Relaxed point defects in CaVO2 (R-3m)

Each is one defect in a periodic cell, named by the atoms that it adds and removes. Nearby atoms may have rearranged, and its site needn't be the most stable one. Unless it was free, the lattice is the bulk crystal's, which may come from another functional.

One O vacancy (Ca24O47V24), relaxed in r2SCAN+U:
95
Lattice="0 9.3593 5.1538 -6.4388 -7.4737 5.1284 0 -14.9474 10.2568" pbc="T T T"
V -0.032 -3.734 2.563
V -1.53 -0.907 2.595
V -0.017 1.825 2.58
O -1.626 -2.802 3.732
Ca -0.005 -7.475 5.13
Ca -4.824 -4.664 5.129
Ca -1.608 -4.674 5.132
Ca -3.218 -1.859 5.131
Ca -0.006 3.741 5.136
Ca -0.004 -1.898 5.162
Ca -1.635 0.96 5.167
O -6.419 -9.349 6.52
O -3.214 -9.342 6.537
O -4.84 -6.533 6.518
O -1.63 -6.541 6.534
O -3.199 -3.733 6.538
O -4.849 -0.931 6.542
O -1.629 -0.929 6.548
O -1.628 4.681 6.55
O -3.209 1.882 6.552
V -3.257 -11.209 7.693
V -0.034 -11.208 7.693
V -4.833 -8.371 7.7
V -1.582 -8.404 7.696
V -3.253 -5.6 7.702
V -0.033 -5.604 7.702
V -4.798 -2.8 7.703
V -1.578 -2.796 7.708
V -3.257 0.01 7.711
V -0.035 0.01 7.709
V -1.577 2.819 7.714
O -4.85 -10.273 8.857
O -1.632 -10.269 8.858
O -3.202 -7.459 8.862
O -4.842 -4.664 8.868
O -1.629 -4.66 8.869
O -6.42 -1.858 8.868
O -3.2 -1.854 8.87
O -4.85 0.95 8.874
O -1.63 0.951 8.875
O -3.2 3.758 8.877
Ca -3.222 -14.949 10.259
Ca -0.007 -14.948 10.257
Ca -4.82 -12.148 10.26
Ca -1.606 -12.14 10.261
Ca -3.232 -9.333 10.257
Ca -0.006 -9.339 10.266
Ca -4.801 -6.516 10.299
Ca -1.601 -6.532 10.268
Ca -3.222 -3.72 10.274
Ca -0.005 -3.724 10.275
Ca -4.827 -0.922 10.278
Ca -1.607 -0.918 10.281
Ca -3.225 1.884 10.279
O -6.421 -16.818 11.659
O -3.19 -16.811 11.659
O -4.849 -14.015 11.663
O -1.629 -14.01 11.655
O -6.419 -11.218 11.672
O -3.203 -11.206 11.665
O -4.851 -8.402 11.675
O -1.632 -8.403 11.669
O -6.421 -5.598 11.679
O -3.196 -5.594 11.678
O -4.85 -2.794 11.678
O -1.629 -2.789 11.68
V -3.247 -18.677 12.819
V -4.791 -15.879 12.825
V -3.249 -13.076 12.83
V -4.794 -10.27 12.836
V -1.577 -10.271 12.832
V -3.251 -7.464 12.84
V -0.034 -7.464 12.837
V -4.797 -4.655 12.844
V -1.575 -4.655 12.844
O -4.847 -17.742 13.986
O -6.421 -14.943 13.991
O -3.203 -14.936 13.994
O -4.849 -12.134 13.997
O -1.63 -12.135 13.991
O -6.42 -9.328 14.001
O -3.202 -9.327 13.999
O -4.849 -6.523 14.003
O -1.63 -6.524 14.002
O -6.42 -3.719 14.008
O -3.201 -3.718 14.007
Ca -4.831 -14.006 15.397
Ca -3.227 -11.193 15.4
Ca -4.824 -8.391 15.409
Ca -1.604 -8.394 15.407
O -6.424 -18.694 16.8
O -6.421 -13.07 16.805
O -4.848 -10.261 16.809
V -4.799 -12.128 17.971
O -6.42 -11.189 19.136
